Relaxed structures: Ge/Si0.03125Ge0.84375Sn0.125 on Si0.03Ge0.97(001)

Each layer is strained to the substrate's lattice, and an alloy is one quasirandom cell.

Bulk Si0.03125Ge0.84375Sn0.125, strained in its (001) plane (27 Ge, 1 Si and 4 Sn atoms), relaxed in r2SCAN+rVV10:
32
Lattice="7.9818 0 0 0 7.9818 0 0 0 11.6876" pbc="T T T"
Ge 3.956 4.018 0.723
Ge 3.97 7.949 0.707
Ge 0.016 0.061 0.835
Ge 0.03 3.93 0.854
Ge 2.03 0.011 2.211
Ge 5.948 0.028 2.184
Ge 2.032 3.981 2.206
Ge 5.948 3.967 2.184
Ge 2.015 2.016 3.647
Ge 2.079 5.971 3.555
Ge 5.899 5.989 3.574
Ge 5.964 1.999 3.669
Ge 0.017 2.022 5.099
Ge 3.973 2.013 5.086
Sn 0.026 5.976 5.071
Ge 3.958 5.968 5.058
Ge 3.894 0.001 6.443
Ge 3.969 3.987 6.528
Ge 0.117 0.079 6.558
Ge 0.011 3.932 6.643
Ge 2.045 0.031 8.036
Ge 2.029 3.965 8.047
Ge 5.943 4.027 7.971
Sn 5.958 7.924 7.958
Ge 2.102 5.99 9.437
Ge 2.023 1.997 9.53
Ge 5.859 5.893 9.509
Sn 5.988 2.066 9.614
Sn 0.007 5.973 10.967
Si 3.965 5.968 10.96
Ge 0.117 2.008 11.077
Ge 3.895 2.004 11.062

A superlattice of the two layers (90 Ge, 1 Si and 5 Sn atoms), relaxed in r2SCAN:
96
Lattice="7.9818 0 0 0 7.9818 0 0 0 34.4983" pbc="T T T"
Ge 7.971 0.095 0.737
Ge 7.975 3.893 0.727
Ge 3.999 3.994 0.66
Ge 4.004 7.976 0.669
Ge 2.011 0.018 2.108
Ge 5.971 0.022 2.129
Ge 2.011 3.971 2.104
Ge 5.971 3.967 2.119
Ge 2.022 1.995 3.547
Ge 1.99 5.985 3.509
Ge 5.991 5.983 3.518
Ge 5.959 1.997 3.563
Ge 0.003 1.996 4.943
Ge 0.001 5.985 4.942
Ge 3.988 5.985 4.935
Ge 3.987 1.996 4.991
Ge 0 0 6.364
Ge 0 3.991 6.365
Ge 3.987 4.003 6.379
Ge 3.987 7.969 6.378
Ge 1.99 3.996 7.791
Ge 5.987 3.995 7.789
Ge 1.99 7.978 7.791
Ge 5.987 7.978 7.79
Ge 1.993 1.997 9.206
Ge 5.984 1.996 9.207
Ge 1.99 5.986 9.211
Ge 5.986 5.987 9.212
Ge 3.987 1.998 10.628
Ge 7.98 1.998 10.627
Ge 3.986 5.987 10.627
Ge 7.981 5.987 10.626
Ge 3.985 0 12.046
Ge 7.98 3.996 12.045
Ge 0 7.979 12.041
Ge 3.986 3.994 12.05
Ge 1.989 3.998 13.471
Ge 5.987 3.998 13.463
Ge 1.989 7.98 13.468
Ge 5.987 7.978 13.452
Ge 1.981 1.996 14.88
Ge 5.996 1.991 14.86
Ge 1.994 5.991 14.9
Ge 5.982 5.994 14.886
Ge 4 1.992 16.258
Ge 7.968 1.993 16.308
Ge 3.995 5.995 16.32
Ge 7.972 5.994 16.314
Ge 3.995 0.037 17.714
Ge 7.971 0.004 17.744
Ge 4.01 3.96 17.692
Ge 7.962 3.992 17.724
Ge 2.007 0.033 19.139
Ge 2.01 3.961 19.084
Ge 5.968 0.022 19.166
Ge 5.97 3.977 19.162
Ge 2.082 5.961 20.45
Ge 1.978 2.028 20.582
Ge 5.998 2.001 20.63
Ge 5.897 5.99 20.553
Ge 3.966 2.019 22.003
Sn 0.048 5.972 22.01
Ge 3.938 5.965 22.001
Ge 0.021 2.028 22.079
Ge 3.888 0.009 23.377
Ge 0.127 0.07 23.512
Ge 3.964 3.982 23.47
Ge 0.016 3.944 23.603
Ge 5.94 4.027 24.921
Sn 5.956 7.921 24.902
Ge 2.053 0.032 24.988
Ge 2.033 3.965 25
Ge 2.107 5.989 26.386
Ge 2.025 1.998 26.481
Ge 5.856 5.89 26.463
Sn 5.992 2.066 26.571
Sn 0.012 5.968 27.919
Si 3.961 5.963 27.913
Ge 0.128 2.013 28.037
Ge 3.891 2.008 28.018
Ge 3.969 7.944 29.338
Ge 3.942 4.021 29.375
Ge 0.024 0.058 29.473
Ge 0.05 3.933 29.513
Ge 5.947 0.027 30.805
Ge 5.947 3.961 30.808
Ge 2.041 3.989 30.906
Ge 2.039 7.978 30.854
Ge 5.905 5.986 32.182
Ge 2.03 1.98 32.312
Ge 5.953 1.993 32.286
Ge 2.083 5.997 32.265
Ge 7.976 1.988 33.706
Ge 4.015 5.99 33.721
Sn 7.962 5.989 33.735
Ge 3.999 1.989 33.755
